Relaxed structures: C2/m As2Te3(001) on I4/mmm Ba4Sb2O(101)

5 cells of As2Te3(001) on 3 of Ba4Sb2O(101), with [130] along [1-1-1]; the film is strained by +4.7% and −3.1% in the plane and −1.0% along its normal. The learned potential PET-MAD placed the film on the substrate, for up to three pairs of terminations. DFT then relaxed up to 6 Å on each side of the interface, with the rest of the substrate held and the rest of the film rigid, and the same atoms of each slab alone.

The interface (60 As, 60 Ba, 15 O, 30 Sb and 90 Te atoms), relaxed in r2SCAN+rVV10:
255
Lattice="2.6256 9.4861 0 -15.7538 0 0 0 0 67.2" pbc="T T F"
Ba -13.133 7.097 6.563
Ba -7.882 7.097 6.563
Ba -2.631 7.097 6.563
O -10.508 7.791 6.804
O -5.257 7.791 6.804
O -0.006 7.791 6.804
Ba -13.134 0.591 7.733
Ba -7.883 0.591 7.733
Ba -2.632 0.591 7.733
Sb -13.125 4.114 8.46
Sb -7.873 4.114 8.46
Sb -2.622 4.114 8.46
Ba -10.502 6.334 8.991
Ba -5.251 6.334 8.991
Ba 0.001 6.334 8.991
Sb -13.134 8.915 9.733
Sb -7.883 8.915 9.733
Sb -2.632 8.915 9.733
Ba -10.501 2.838 10.747
Ba -5.25 2.838 10.747
Ba 0.002 2.838 10.747
Ba -13.128 5.814 11.587
O -10.502 5.814 11.587
Ba -7.877 5.814 11.587
O -5.251 5.814 11.587
Ba -2.626 5.814 11.587
O 0 5.814 11.587
Ba -10.502 8.801 12.447
Ba -5.251 8.801 12.447
Ba 0 8.801 12.447
Sb -13.128 2.677 13.416
Sb -7.877 2.677 13.416
Sb -2.626 2.677 13.416
Ba -10.502 5.087 14.11
Ba -5.251 5.087 14.11
Ba 0 5.087 14.11
Sb -13.128 7.497 14.804
Sb -7.877 7.497 14.804
Sb -2.626 7.497 14.804
Ba -10.502 1.374 15.773
Ba -5.251 1.374 15.773
Ba 0 1.374 15.773
Ba -13.128 4.361 16.633
O -10.502 4.361 16.633
Ba -7.877 4.361 16.633
O -5.251 4.361 16.633
Ba -2.626 4.361 16.633
O 0 4.361 16.633
Ba -10.502 7.347 17.493
Ba -5.251 7.347 17.493
Ba 0 7.347 17.493
Sb -13.128 1.223 18.462
Sb -7.877 1.223 18.462
Sb -2.626 1.223 18.462
Ba -10.502 3.634 19.156
Ba -5.251 3.634 19.156
Ba 0 3.634 19.156
Sb -13.128 6.044 19.85
Sb -7.877 6.044 19.85
Sb -2.626 6.044 19.85
Ba -13.128 9.406 20.819
Ba -7.877 9.406 20.819
Ba -2.626 9.406 20.819
Ba -13.128 2.907 21.679
O -10.502 2.907 21.679
Ba -7.877 2.907 21.679
O -5.251 2.907 21.679
Ba -2.626 2.907 21.679
O 0 2.907 21.679
Ba -10.502 5.894 22.539
Ba -5.251 5.894 22.539
Ba 0 5.894 22.539
Sb -10.502 9.256 23.508
Sb -5.251 9.256 23.508
Sb 0 9.256 23.508
Ba -10.502 2.18 24.202
Ba -5.251 2.18 24.202
Ba 0 2.18 24.202
Sb -13.128 4.59 24.896
Sb -7.877 4.59 24.896
Sb -2.626 4.59 24.896
Ba -13.116 7.907 25.88
Ba -2.569 8.051 25.851
Ba -7.976 8.058 25.988
O -5.224 1.143 26.579
Ba -7.934 1.294 26.65
Ba -2.523 1.423 26.677
O -10.525 1.098 26.787
Ba -13.149 1.449 26.766
O 0.009 1.825 26.929
Ba -5.253 4.741 27.315
Ba 0.01 4.456 27.432
Ba -10.439 4.687 27.642
Sb 0.033 7.94 28.431
Sb -10.673 7.962 28.499
Sb -5.143 7.88 28.65
Ba -5.16 0.901 29.105
Ba -10.519 0.616 29.532
Sb -7.775 3.242 29.481
Sb -2.774 3.518 29.541
Ba 0.012 1.084 29.723
Sb -13 3.286 29.702
Ba -13.342 6.745 30.489
Ba -2.368 6.861 30.802
Ba -6.563 5.856 31.278
As -7.59 1.619 31.574
As -14.234 4.123 31.868
As -3.018 2.573 32.001
Te -5.09 0.803 32.474
As -10.762 6.442 32.458
As -7.415 8.667 32.616
Te -11.973 8.781 32.987
Te -0.031 2.552 33.103
Te -3.831 4.809 33.158
Te -11.1 1.424 33.317
Te -0.059 7.268 33.336
Te -7.752 3.397 33.464
Te -12.281 4.72 33.822
Te -5.131 8.319 33.803
Te -8.672 6.742 34.05
As -1.21 5.424 35
As -13.534 7.258 35.082
As -8.789 1.486 35.238
As -9.844 9.141 35.325
As -5.072 3.209 35.362
Te -6.16 5.433 36.316
Te -2.525 7.383 36.299
Te -13.633 1.83 36.441
Te -9.91 3.66 36.414
Te 1.136 9.411 36.378
Te 0.901 5.388 36.762
Te -11.237 7.244 36.85
Te -7.632 9.057 36.933
Te -6.575 1.437 36.969
Te -2.86 3.372 36.961
As -11.28 1.848 38.07
As -7.604 3.745 38.07
As -3.928 5.643 38.07
As -0.252 7.54 38.07
As -12.33 9.437 38.07
Te -4.004 0.383 39.552
Te -0.328 2.281 39.552
Te -12.406 4.178 39.552
Te -8.73 6.075 39.552
Te -5.054 7.972 39.552
Te -12.712 0.077 39.972
Te -9.036 1.975 39.972
Te -5.36 3.872 39.972
Te -1.684 5.769 39.972
Te 1.992 7.666 39.972
As -1.669 0.367 41.011
As -13.747 2.264 41.011
As -10.071 4.162 41.011
As -6.395 6.059 41.011
As -2.72 7.956 41.011
As -6.636 1.714 42.225
As -2.96 3.612 42.225
As 0.716 5.509 42.225
As -11.362 7.406 42.225
As -7.686 9.303 42.225
Te -15.045 0.097 43.263
Te -11.369 1.995 43.263
Te -7.693 3.892 43.263
Te -4.017 5.789 43.263
Te -0.341 7.686 43.263
Te -4.317 1.698 43.689
Te -0.641 3.595 43.689
Te -12.719 5.492 43.689
Te -9.043 7.389 43.689
Te -5.367 9.287 43.689
As -12.791 0.236 45.162
As -9.115 2.134 45.162
As -5.439 4.031 45.162
As -1.763 5.928 45.162
As 1.913 7.825 45.162
Te -1.809 0.609 46.279
Te -13.887 2.506 46.279
Te -10.211 4.403 46.279
Te -6.535 6.301 46.279
Te -2.86 8.198 46.279
Te -10.514 0.309 46.839
Te -6.838 2.206 46.839
Te -3.162 4.103 46.839
Te 0.514 6 46.839
Te -11.564 7.898 46.839
As -15.275 0.685 47.957
As -11.599 2.582 47.957
As -7.923 4.479 47.957
As -4.247 6.377 47.957
As -0.571 8.274 47.957
Te -4.323 1.117 49.438
Te -0.647 3.014 49.438
Te -12.725 4.912 49.438
Te -9.049 6.809 49.438
Te -5.373 8.706 49.438
Te -13.031 0.811 49.858
Te -9.355 2.708 49.858
Te -5.679 4.606 49.858
Te -2.003 6.503 49.858
Te 1.672 8.4 49.858
As -1.989 1.101 50.897
As -14.066 2.998 50.897
As -10.391 4.896 50.897
As -6.715 6.793 50.897
As -3.039 8.69 50.897
As -10.631 0.551 52.111
As -6.955 2.448 52.111
As -3.279 4.345 52.111
As 0.397 6.243 52.111
As -11.681 8.14 52.111
Te -15.364 0.831 53.15
Te -11.688 2.728 53.15
Te -8.012 4.626 53.15
Te -4.336 6.523 53.15
Te -0.66 8.42 53.15
Te -8.312 0.534 53.575
Te -4.636 2.432 53.575
Te -0.96 4.329 53.575
Te -13.038 6.226 53.575
Te -9.362 8.123 53.575
As -13.11 0.97 55.048
As -9.434 2.867 55.048
As -5.758 4.765 55.048
As -2.082 6.662 55.048
As 1.594 8.559 55.048
Te -2.099 1.369 56.158
Te -14.177 3.266 56.158
Te -10.501 5.163 56.158
Te -6.825 7.061 56.158
Te -3.149 8.958 56.158
Te -10.837 1.059 56.754
Te -7.161 2.956 56.754
Te -3.485 4.853 56.754
Te 0.191 6.75 56.754
Te -11.887 8.648 56.754
As 0.174 1.423 57.869
As -11.904 3.321 57.869
As -8.228 5.218 57.869
As -4.553 7.115 57.869
As -0.877 9.012 57.869
Te -8.334 0.072 59.253
Te -4.658 1.97 59.253
Te -0.983 3.867 59.253
Te -13.06 5.764 59.253
Te -9.385 7.661 59.253
Te -13.338 1.684 59.8
Te -9.662 3.581 59.8
Te -5.986 5.478 59.8
Te -2.31 7.375 59.8
Te 1.366 9.273 59.8
As -6.027 0.08 60.655
As -2.351 1.977 60.655
As -14.429 3.874 60.655
As -10.753 5.772 60.655
As -7.077 7.669 60.655

The strained slab of C2/m As2Te3(001) alone (60 As and 90 Te atoms), relaxed in r2SCAN+rVV10:
150
Lattice="2.6256 9.4861 0 -15.7538 0 0 0 0 43.2" pbc="T T F"
As -6.268 0.913 7.518
As -2.591 2.811 7.519
As 1.085 4.708 7.519
As -10.993 6.605 7.519
As -7.317 8.502 7.518
Te -11.028 1.211 8.341
Te -7.353 3.108 8.341
Te -3.677 5.006 8.341
Te 0 6.903 8.342
Te -12.077 8.801 8.342
Te -3.97 0.948 8.979
Te -0.293 2.844 8.979
Te -12.371 4.741 8.979
Te -8.695 6.639 8.979
Te -5.02 8.536 8.979
As -8.795 1.483 10.282
As -5.12 3.381 10.282
As -1.442 5.278 10.281
As -13.519 7.176 10.282
As -9.843 9.073 10.282
Te -13.547 1.818 11.429
Te -9.871 3.715 11.429
Te -6.195 5.613 11.429
Te -2.519 7.51 11.429
Te 1.157 9.407 11.429
Te -6.502 1.527 11.972
Te -2.826 3.425 11.971
Te 0.851 5.322 11.971
Te -11.226 7.22 11.972
Te -7.551 9.116 11.973
As -14.924 0.005 13.114
As -11.248 1.903 13.114
As -7.572 3.8 13.114
As -3.896 5.697 13.114
As -0.22 7.594 13.114
Te -3.971 0.438 14.595
Te -0.296 2.335 14.595
Te -12.373 4.232 14.595
Te -8.698 6.129 14.595
Te -5.022 8.027 14.595
Te -12.68 0.132 15.016
Te -9.004 2.029 15.016
Te -5.328 3.926 15.016
Te -1.652 5.823 15.016
Te 2.024 7.721 15.016
As -1.637 0.421 16.054
As -13.715 2.319 16.054
As -10.039 4.216 16.054
As -6.363 6.113 16.054
As -2.688 8.01 16.054
As -6.604 1.769 17.268
As -2.928 3.666 17.268
As 0.748 5.563 17.268
As -11.33 7.46 17.268
As -7.654 9.357 17.268
Te -15.012 0.152 18.307
Te -11.337 2.049 18.307
Te -7.661 3.946 18.307
Te -3.985 5.843 18.307
Te -0.309 7.741 18.307
Te -4.285 1.752 18.732
Te -0.609 3.649 18.732
Te -12.687 5.547 18.732
Te -9.011 7.444 18.732
Te -5.335 9.341 18.732
As -12.759 0.29 20.205
As -9.083 2.188 20.205
As -5.407 4.085 20.205
As -1.731 5.982 20.205
As 1.945 7.879 20.205
Te -1.777 0.663 21.323
Te -13.855 2.56 21.323
Te -10.179 4.458 21.323
Te -6.503 6.355 21.323
Te -2.828 8.252 21.323
Te -10.482 0.363 21.883
Te -6.806 2.26 21.883
Te -3.13 4.157 21.883
Te 0.546 6.055 21.883
Te -11.532 7.952 21.883
As -15.243 0.739 23
As -11.567 2.636 23
As -7.891 4.534 23
As -4.215 6.431 23
As -0.539 8.328 23
Te -4.291 1.172 24.481
Te -0.615 3.069 24.481
Te -12.693 4.966 24.481
Te -9.017 6.863 24.481
Te -5.341 8.76 24.481
Te -12.999 0.866 24.902
Te -9.323 2.763 24.902
Te -5.647 4.66 24.902
Te -1.971 6.557 24.902
Te 1.704 8.454 24.902
As -1.956 1.155 25.94
As -14.034 3.053 25.94
As -10.358 4.95 25.94
As -6.683 6.847 25.94
As -3.007 8.744 25.94
As -10.599 0.605 27.154
As -6.923 2.502 27.154
As -3.247 4.4 27.154
As 0.429 6.297 27.154
As -11.649 8.194 27.154
Te -15.332 0.886 28.193
Te -11.656 2.783 28.193
Te -7.98 4.68 28.193
Te -4.304 6.577 28.193
Te -0.628 8.474 28.193
Te -8.28 0.589 28.618
Te -4.604 2.486 28.618
Te -0.928 4.383 28.618
Te -13.006 6.28 28.618
Te -9.33 8.178 28.618
As -13.078 1.024 30.091
As -9.402 2.922 30.091
As -5.726 4.819 30.091
As -2.05 6.716 30.091
As 1.626 8.613 30.091
Te -2.067 1.423 31.201
Te -14.145 3.321 31.201
Te -10.469 5.218 31.201
Te -6.793 7.115 31.201
Te -3.117 9.012 31.201
Te -10.805 1.113 31.797
Te -7.129 3.01 31.797
Te -3.453 4.907 31.797
Te 0.223 6.805 31.797
Te -11.855 8.702 31.797
As 0.206 1.478 32.913
As -11.872 3.375 32.913
As -8.196 5.272 32.913
As -4.52 7.17 32.913
As -0.844 9.067 32.913
Te -8.302 0.127 34.297
Te -4.626 2.024 34.297
Te -0.95 3.921 34.297
Te -13.028 5.818 34.297
Te -9.352 7.715 34.297
Te -13.306 1.738 34.843
Te -9.63 3.635 34.843
Te -5.954 5.532 34.843
Te -2.278 7.43 34.843
Te 1.398 9.327 34.843
As -5.995 0.134 35.698
As -2.319 2.032 35.698
As -14.397 3.929 35.698
As -10.721 5.826 35.698
As -7.045 7.723 35.698

The interface (60 As, 60 Ba, 15 O, 30 Sb and 90 Te atoms), relaxed in r2SCAN+rVV10:
255
Lattice="2.6256 9.4861 0 -15.7538 0 0 0 0 67.2" pbc="T T F"
Ba -13.133 0.869 6.617
Ba -7.882 0.869 6.617
Ba -2.631 0.869 6.617
Sb -13.13 3.951 7.533
Sb -7.879 3.951 7.533
Sb -2.628 3.951 7.533
Ba -10.506 6.231 7.65
Ba -5.255 6.231 7.65
Ba -0.004 6.231 7.65
Sb -13.135 8.864 8.341
Sb -7.884 8.864 8.341
Sb -2.633 8.864 8.341
Ba -10.506 2.645 9.643
Ba -5.254 2.645 9.643
Ba -0.003 2.645 9.643
O -10.506 6.107 10.253
O -5.254 6.107 10.253
O -0.003 6.107 10.253
Ba -13.13 5.836 10.365
Ba -7.879 5.836 10.365
Ba -2.628 5.836 10.365
Ba -10.504 8.694 11.122
Ba -5.253 8.694 11.122
Ba -0.001 8.694 11.122
Sb -13.128 2.677 12.175
Sb -7.877 2.677 12.175
Sb -2.626 2.677 12.175
Ba -10.502 5.087 12.869
Ba -5.251 5.087 12.869
Ba 0 5.087 12.869
Sb -13.128 7.497 13.563
Sb -7.877 7.497 13.563
Sb -2.626 7.497 13.563
Ba -10.502 1.374 14.531
Ba -5.251 1.374 14.531
Ba 0 1.374 14.531
Ba -13.128 4.361 15.392
O -10.502 4.361 15.392
Ba -7.877 4.361 15.392
O -5.251 4.361 15.392
Ba -2.626 4.361 15.392
O 0 4.361 15.392
Ba -10.502 7.347 16.252
Ba -5.251 7.347 16.252
Ba 0 7.347 16.252
Sb -13.128 1.223 17.221
Sb -7.877 1.223 17.221
Sb -2.626 1.223 17.221
Ba -10.502 3.634 17.915
Ba -5.251 3.634 17.915
Ba 0 3.634 17.915
Sb -13.128 6.044 18.609
Sb -7.877 6.044 18.609
Sb -2.626 6.044 18.609
Ba -13.128 9.406 19.578
Ba -7.877 9.406 19.578
Ba -2.626 9.406 19.578
Ba -13.128 2.907 20.438
O -10.502 2.907 20.438
Ba -7.877 2.907 20.438
O -5.251 2.907 20.438
Ba -2.626 2.907 20.438
O 0 2.907 20.438
Ba -10.502 5.894 21.298
Ba -5.251 5.894 21.298
Ba 0 5.894 21.298
Sb -10.502 9.256 22.267
Sb -5.251 9.256 22.267
Sb 0 9.256 22.267
Ba -10.502 2.18 22.961
Ba -5.251 2.18 22.961
Ba 0 2.18 22.961
Sb -13.128 4.59 23.655
Sb -7.877 4.59 23.655
Sb -2.626 4.59 23.655
Ba -13.128 7.953 24.624
Ba -7.877 7.953 24.624
Ba -2.626 7.953 24.624
Ba -13.128 1.454 25.484
O -10.502 1.454 25.484
Ba -7.877 1.454 25.484
O -5.251 1.454 25.484
Ba -2.626 1.454 25.484
O 0 1.454 25.484
Ba -5.232 4.424 26.305
Ba 0.04 4.367 26.307
Ba -10.621 4.531 26.363
Sb -5.301 7.81 27.122
Sb 0.069 7.815 27.126
Sb -10.631 7.885 27.404
Ba -5.264 0.811 28.044
Ba -10.39 0.895 28.046
Ba -0.072 0.79 28.26
Sb -13.133 3.195 28.518
Sb -2.661 3.14 28.554
Sb -7.757 3.111 28.864
Ba -2.545 6.63 29.026
Ba -7.984 6.623 29.418
Ba -13.428 6.476 29.865
O -7.682 8.941 30.044
O -2.754 8.865 30.078
O 1.782 8.958 30.54
Ba -12.439 0.393 30.871
Ba -5.191 9.044 30.865
Ba -3.398 0.494 31.152
As -7.7 3.713 31.77
As -15.558 0.055 31.869
As -0.794 6.744 31.961
As -3.167 5.635 32.086
Te -6.345 5.848 32.49
As -11.055 2.546 32.746
Te -11.416 7.433 32.659
Te -6.361 1.833 33.131
Te 0.937 5.317 33.211
Te -2.509 3.447 33.313
Te -10.052 0.128 33.492
Te -2.551 7.627 33.719
Te -13.349 2.247 33.939
Te -1.396 0.206 33.951
Te -9.617 4.264 34.032
As -13.421 7.267 35.05
As -4.901 3.567 35.144
As -8.56 1.802 35.264
As -1.227 5.252 35.263
As -9.671 9.463 35.337
Te -3.898 1.348 36.217
Te -12.195 5.034 36.325
Te -8.517 7.017 36.317
Te -4.864 8.927 36.285
Te -0.108 3.105 36.389
Te 0.165 7.214 36.78
Te -3.508 5.328 36.877
Te -12.002 9.068 36.861
Te -10.857 1.593 36.993
Te -7.112 3.502 36.964
As -6.103 1.167 38.012
As -2.427 3.064 38.012
As 1.249 4.961 38.012
As -10.829 6.858 38.012
As -7.153 8.756 38.012
Te -1.301 0.734 39.493
Te -13.379 2.632 39.493
Te -9.703 4.529 39.493
Te -6.027 6.426 39.493
Te -2.351 8.323 39.493
Te -8.347 1.04 39.914
Te -4.671 2.938 39.914
Te -0.995 4.835 39.914
Te -13.073 6.732 39.914
Te -9.397 8.629 39.914
As -3.635 0.75 40.952
As 0.041 2.648 40.952
As -12.037 4.545 40.952
As -8.361 6.442 40.952
As -4.685 8.339 40.952
As -10.747 1.301 42.166
As -7.071 3.198 42.166
As -3.395 5.095 42.166
As 0.281 6.992 42.166
As -11.797 8.889 42.166
Te -6.014 1.02 43.205
Te -2.338 2.918 43.205
Te -14.416 4.815 43.205
Te -10.74 6.712 43.205
Te -7.064 8.609 43.205
Te -13.066 1.317 43.63
Te -9.39 3.214 43.63
Te -5.714 5.112 43.63
Te -2.038 7.009 43.63
Te 1.638 8.906 43.63
As -8.268 0.881 45.103
As -4.592 2.779 45.103
As -0.916 4.676 45.103
As -12.994 6.573 45.103
As -9.318 8.47 45.103
Te -3.495 0.509 46.221
Te 0.181 2.406 46.221
Te -11.897 4.303 46.221
Te -8.221 6.2 46.221
Te -4.545 8.098 46.221
Te -10.544 0.809 46.781
Te -6.869 2.706 46.781
Te -3.193 4.604 46.781
Te 0.483 6.501 46.781
Te -11.595 8.398 46.781
As -5.784 0.433 47.898
As -2.108 2.33 47.898
As -14.186 4.227 47.898
As -10.51 6.125 47.898
As -6.834 8.022 47.898
Te -0.982 0.001 49.379
Te -13.06 1.898 49.379
Te -9.384 3.795 49.379
Te -5.708 5.692 49.379
Te -2.032 7.589 49.379
Te -8.027 0.306 49.8
Te -4.351 2.204 49.8
Te -0.675 4.101 49.8
Te -12.753 5.998 49.8
Te -9.078 7.895 49.8
As -3.316 0.017 50.838
As 0.36 1.914 50.838
As -11.718 3.811 50.838
As -8.042 5.708 50.838
As -4.366 7.606 50.838
As -10.427 0.567 52.052
As -6.752 2.464 52.052
As -3.076 4.361 52.052
As 0.6 6.258 52.052
As -11.478 8.156 52.052
Te -5.695 0.286 53.091
Te -2.019 2.184 53.091
Te -14.097 4.081 53.091
Te -10.421 5.978 53.091
Te -6.745 7.875 53.091
Te -12.746 0.583 53.516
Te -9.071 2.48 53.516
Te -5.395 4.378 53.516
Te -1.719 6.275 53.516
Te 1.957 8.172 53.516
As -7.949 0.148 54.989
As -4.273 2.045 54.989
As -0.597 3.942 54.989
As -12.675 5.839 54.989
As -8.999 7.737 54.989
Te -15.283 1.646 56.099
Te -11.607 3.543 56.099
Te -7.932 5.44 56.099
Te -4.256 7.338 56.099
Te -0.58 9.235 56.099
Te -10.221 0.059 56.695
Te -6.545 1.956 56.695
Te -2.869 3.853 56.695
Te 0.806 5.751 56.695
Te -11.271 7.648 56.695
As -1.802 1.592 57.811
As -13.88 3.489 57.811
As -10.204 5.386 57.811
As -6.529 7.283 57.811
As -2.853 9.18 57.811
Te -12.724 1.046 59.195
Te -9.048 2.943 59.195
Te -5.372 4.84 59.195
Te -1.696 6.737 59.195
Te 1.979 8.634 59.195
Te -4.045 1.331 59.741
Te -0.369 3.228 59.741
Te -12.447 5.126 59.741
Te -8.771 7.023 59.741
Te -5.095 8.92 59.741
As -15.032 1.038 60.596
As -11.356 2.935 60.596
As -7.68 4.832 60.596
As -4.004 6.729 60.596
As -0.328 8.627 60.596
